Relaxed structures from a DFT study of these cases:
- an O vacancy with added H near the interface of amorphous Al2O3 on bixbyite In2O3(001)
- an O vacancy near the interface of amorphous Al2O3 on bixbyite In2O3(001)

They can include metastable forms and reference structures, such as a clean host or a free molecule. Learned potentials proposed many of the starting structures, and made any amorphous part.

A periodic cell (Al44In48O138), relaxed in r2SCAN:
230
Lattice="10.1571 0 0 0 10.1571 0 0 0 26.5713" pbc="T T T"
O 6.558 4.003 0.132
O 1.958 4.538 0.19
O 3.87 9.413 0.33
In 2.65 7.715 0.909
In 0.092 4.944 1.014
In 7.882 2.664 1.136
In 7.589 7.713 1.127
In 0.208 9.789 1.062
In 5.269 0.532 1.248
In 2.712 2.804 1.168
In 5.297 5.392 1.168
O 9.314 1.208 2.098
O 1.183 6.407 2.128
O 6.307 9.068 2.128
O 4.199 4.007 2.22
O 3.99 6.763 2.295
O 1.718 9.129 2.407
O 3.652 1.324 2.526
O 8.765 4.122 2.474
O 6.758 6.293 2.493
O 9.065 8.622 2.459
O 6.5 1.706 2.627
O 1.384 3.609 2.639
In 7.828 0.095 3.315
In 2.652 5.223 3.289
In 0.487 7.74 3.637
In 5.51 7.723 3.638
In 4.914 2.662 3.742
In 9.991 2.664 3.658
In 2.663 0.14 3.965
In 7.794 5.212 4.027
O 4.014 8.709 4.742
O 1.357 1.698 4.822
O 6.446 3.665 4.814
O 9.112 6.797 4.796
O 6.797 9.17 4.848
O 8.752 1.254 4.861
O 3.66 4.133 4.896
O 1.742 6.343 4.874
O 9.219 4.023 5.248
O 6.33 6.428 5.224
O 1.258 9.101 5.204
O 4.104 1.321 5.268
In 0.166 0.492 6.209
In 2.697 2.699 6.21
In 7.79 2.687 6.206
In 5.231 4.891 6.218
In 0.168 5.579 6.208
In 2.688 7.774 6.2
In 7.768 7.771 6.197
In 5.245 9.957 6.187
O 6.354 1.353 7.173
O 1.282 4.052 7.202
O 4.122 6.44 7.193
O 9.202 9.117 7.185
O 6.82 4.123 7.546
O 3.661 9.201 7.544
O 1.73 1.28 7.574
O 9.128 1.73 7.636
O 8.757 6.364 7.554
O 6.436 8.75 7.621
O 4.04 3.664 7.662
O 1.361 6.828 7.651
In 7.776 0.166 8.399
In 2.706 5.248 8.416
In 4.896 7.795 8.74
In 0.51 2.711 8.75
In 5.599 2.703 8.751
In 9.98 7.792 8.757
In 2.71 0.184 9.095
In 7.795 5.242 9.078
O 6.455 6.832 9.837
O 6.824 1.288 9.94
O 4.045 1.746 9.903
O 9.139 3.672 9.881
O 1.357 8.771 9.945
O 1.731 4.157 9.977
O 3.66 6.39 9.964
O 8.767 9.232 9.957
O 1.275 1.383 10.341
O 6.392 4.062 10.295
O 9.233 6.439 10.325
O 4.119 9.164 10.319
In 5.235 0.551 11.312
In 2.71 2.725 11.31
In 7.801 2.722 11.293
In 0.162 4.893 11.308
In 5.287 5.605 11.26
In 2.725 7.82 11.284
In 7.797 7.786 11.284
In 0.141 10.02 11.319
O 4.158 4.066 12.174
O 6.349 9.134 12.204
O 9.195 1.384 12.386
O 1.263 6.509 12.354
O 6.846 6.354 12.596
O 6.434 1.816 12.651
O 1.375 3.693 12.746
O 8.773 4.128 12.662
O 4.062 6.912 12.679
O 9.225 8.727 12.691
O 3.636 1.331 12.774
In 7.715 0.137 13.421
In 2.765 5.295 13.385
In 2.199 0.002 13.752
In 4.892 2.719 13.884
In 5.593 7.709 13.872
In 10.013 2.78 13.966
In 0.349 7.532 13.981
In 7.84 5.258 14.194
O 3.841 4.295 14.828
O 3.942 9.191 14.815
O 6.926 8.978 14.854
O 8.801 6.958 14.958
O 1.122 1.457 15.085
O 6.703 3.537 15.102
O 8.653 1.145 15.193
O 5.681 1.212 15.216
O 6.049 6.116 15.22
O 2.104 6.381 15.177
O 1.034 8.984 15.322
O 9.401 4.254 15.365
Al 7.166 1.936 15.805
Al 7.948 8.141 15.967
Al 10.138 0.221 16.082
Al 4.553 0.234 16.209
O 3.648 8.678 16.209
Al 5.986 4.721 16.255
Al 3.102 4.987 16.31
O 1.63 3.977 16.449
O 3.418 1.465 16.628
Al 1.983 7.551 16.604
Al 1.869 2.196 16.804
Al 0.109 4.901 16.771
O 9.119 9.095 16.899
O 4.613 4.121 17.162
O 0.291 6.625 17.209
O 6.974 7.644 17.323
O 7.444 4.912 17.354
O 0.555 1.161 17.528
O 5.656 10.026 17.52
O 7.324 2.107 17.554
O 3.086 6.284 17.565
O 1.478 8.677 17.958
Al 9.911 8.118 18.282
Al 8.012 3.536 18.395
O 9.77 4.059 18.375
Al 7.428 6.342 18.374
Al 5.832 8.471 18.454
O 2.326 2.883 18.573
Al 4.077 3.175 18.555
Al 6.523 0.881 18.722
O 4.177 8.247 18.998
O 5.909 6.49 19.219
Al 0.71 0.745 19.268
Al 3.804 6.418 19.282
Al 2.566 8.8 19.32
O 4.987 1.832 19.398
O 8.764 6.97 19.381
Al 1.033 3.644 19.515
O 6.829 9.416 19.556
O 9.74 9.519 19.599
O 6.908 3.922 19.692
O 4.18 4.558 19.688
O 2.403 0.324 19.797
O 7.683 1.446 20.042
O 2.138 7.275 20.079
O 0.213 2.206 20.197
Al 5.88 5.262 20.576
Al 8.223 9.859 20.638
O 1.795 4.748 20.668
Al 3.917 1.027 20.781
Al 6.476 2.568 20.907
O 4.337 6.333 21.183
Al 8.482 6.826 21.198
Al 1.528 6.353 21.433
O 3.075 2.443 21.54
Al 3.601 4.239 21.485
Al 9.293 2.286 21.649
O 5.535 1.214 21.739
O 7.233 5.725 21.661
O 5.427 3.93 21.773
O 7.851 8.404 21.778
O 3.717 9.484 21.762
O 9.975 6.184 21.934
O 9.146 0.542 22.03
O 7.766 2.989 22.082
Al 3.994 7.724 22.203
O 0.209 3.395 22.585
O 2.344 7.316 22.735
Al 1.898 2.81 22.932
O 1.467 0.937 22.955
Al 6.891 4.232 23.066
O 2.819 4.461 23.097
Al 2.917 10.139 23.188
Al 6.923 8.305 23.335
Al 10.141 0.049 23.398
Al 9.934 4.99 23.351
Al 5.707 1.179 23.481
O 5.204 7.754 23.505
O 0.101 8.539 23.929
O 6.88 10.019 23.989
O 4.085 0.9 24.122
O 8.406 4.695 24.109
O 6.092 5.391 24.143
O 6.15 2.725 24.16
O 7.938 7.377 24.412
O 0.866 5.846 24.483
Al 1.738 7.634 24.47
O 2.504 9.281 24.618
O 1.696 3.002 24.705
O 9.472 1.011 24.789
Al 4.844 6.37 24.896
Al 2.421 4.782 25.018
Al 7.481 5.791 25.231
O 3.136 6.768 25.332
Al 7.905 0.327 25.385
Al 9.441 7.757 25.378
Al 0.454 2.173 25.607
Al 5.328 3.222 25.631
O 4.216 4.602 25.578
Al 3.213 0.413 25.739
O 6.049 6.746 26.271
O 0.875 8.03 26.3
O 8.603 9.122 26.309
O 4.231 1.955 26.432
O 6.925 1.161 26.52
O 8.795 6.318 26.507
O 1.579 1.081 26.555
O 9.586 3.178 26.563
